Relaxed structures: Fm-3m NiSi2(111) on P63/mmc TaS2(0001)

3 cells of NiSi2(111) on 4 of TaS2(0001), with [11-2] along [11-20]; the film is strained by +0.9% and +0.9% in the plane and −0.5% along its normal. The learned potential PET-MAD placed the film on the substrate, for up to three pairs of terminations. DFT then relaxed up to 6 Å on each side of the interface, with the rest of the substrate held and the rest of the film rigid, and the same atoms of each slab alone.

The interface (12 Ni, 16 S, 24 Si and 8 Ta atoms), relaxed in r2SCAN+rVV10:
60
Lattice="6.6439 0 0 -3.322 5.7538 0 0 0 35.84" pbc="T T F"
S -0.005 1.924 6.945
S 3.317 1.924 6.945
S -1.666 4.801 6.945
S 1.656 4.801 6.945
Ta -0.003 0.008 8.505
Ta 3.319 0.008 8.505
Ta -1.664 2.885 8.505
Ta 1.658 2.885 8.505
S -0.001 1.929 10.05
S 3.321 1.929 10.05
S -1.662 4.806 10.05
S 1.66 4.806 10.05
S 3.322 3.857 12.9
S 1.652 0.97 12.97
S 4.976 0.996 12.967
S 0.012 3.86 12.966
Ta 3.328 0.016 14.5
Ta -1.681 2.926 14.479
Ta 1.7 2.908 14.475
Ta 3.309 5.739 14.478
S 3.322 3.857 16.01
S 1.641 0.919 16.068
S 4.943 1.032 16.073
S 0.065 3.866 16.073
Si 1.187 0.122 18.263
Si 4.483 1.807 18.267
Si 0.972 3.862 18.267
Ni 3.323 3.849 18.947
Ni 0 1.931 19.138
Ni 3.322 0.013 19.176
Si 2.222 1.951 19.718
Si -1.126 3.848 19.723
Si 2.227 5.753 19.722
Si 3.32 3.847 21.252
Si 3.32 0.011 21.388
Si -0.002 1.929 21.367
Ni 2.216 1.945 22.125
Ni -1.127 3.841 22.126
Ni 2.225 5.75 22.127
Si 1.107 0.012 22.854
Si 4.427 1.921 22.854
Si 1.099 3.845 22.855
Si 5.535 0.012 24.443
Si 2.213 1.93 24.443
Si -1.109 3.848 24.443
Ni 1.105 0.013 25.178
Ni 4.427 1.931 25.178
Ni 1.105 3.849 25.178
Si 3.321 0.012 25.959
Si -0.001 1.93 25.959
Si 3.321 3.848 25.959
Si 1.103 0.017 27.54
Si 4.425 1.935 27.54
Si 1.103 3.853 27.54
Ni 3.317 0.018 28.243
Ni -0.005 1.936 28.243
Ni 3.317 3.854 28.243
Si 5.533 0.019 28.993
Si 2.211 1.937 28.993
Si -1.111 3.855 28.993

The strained slab of Fm-3m NiSi2(111) alone (12 Ni and 24 Si atoms), relaxed in r2SCAN+rVV10:
36
Lattice="6.6439 0 0 -3.322 5.7538 0 0 0 24" pbc="T T F"
Si 1.101 0.016 6.684
Si 4.423 1.934 6.684
Si 1.101 3.852 6.685
Ni 3.317 0.017 7.399
Ni -0.005 1.935 7.399
Ni 3.317 3.853 7.399
Si 5.531 0.017 8.088
Si 2.209 1.935 8.088
Si -1.113 3.853 8.088
Si 3.318 0.019 9.676
Si -0.004 1.937 9.676
Si 3.318 3.855 9.676
Ni 5.532 0.017 10.447
Ni 2.21 1.935 10.447
Ni -1.112 3.853 10.447
Si 1.101 0.015 11.212
Si 4.423 1.933 11.212
Si 1.101 3.851 11.212
Si 5.532 0.018 12.785
Si 2.21 1.936 12.785
Si -1.112 3.854 12.785
Ni 1.102 0.019 13.52
Ni 4.424 1.937 13.52
Ni 1.102 3.855 13.52
Si 3.318 0.018 14.301
Si -0.004 1.936 14.301
Si 3.318 3.854 14.301
Si 1.1 0.023 15.882
Si 4.422 1.941 15.882
Si 1.1 3.859 15.882
Ni 3.314 0.024 16.585
Ni -0.008 1.942 16.585
Ni 3.314 3.86 16.585
Si 5.53 0.025 17.335
Si 2.208 1.943 17.335
Si -1.114 3.861 17.335
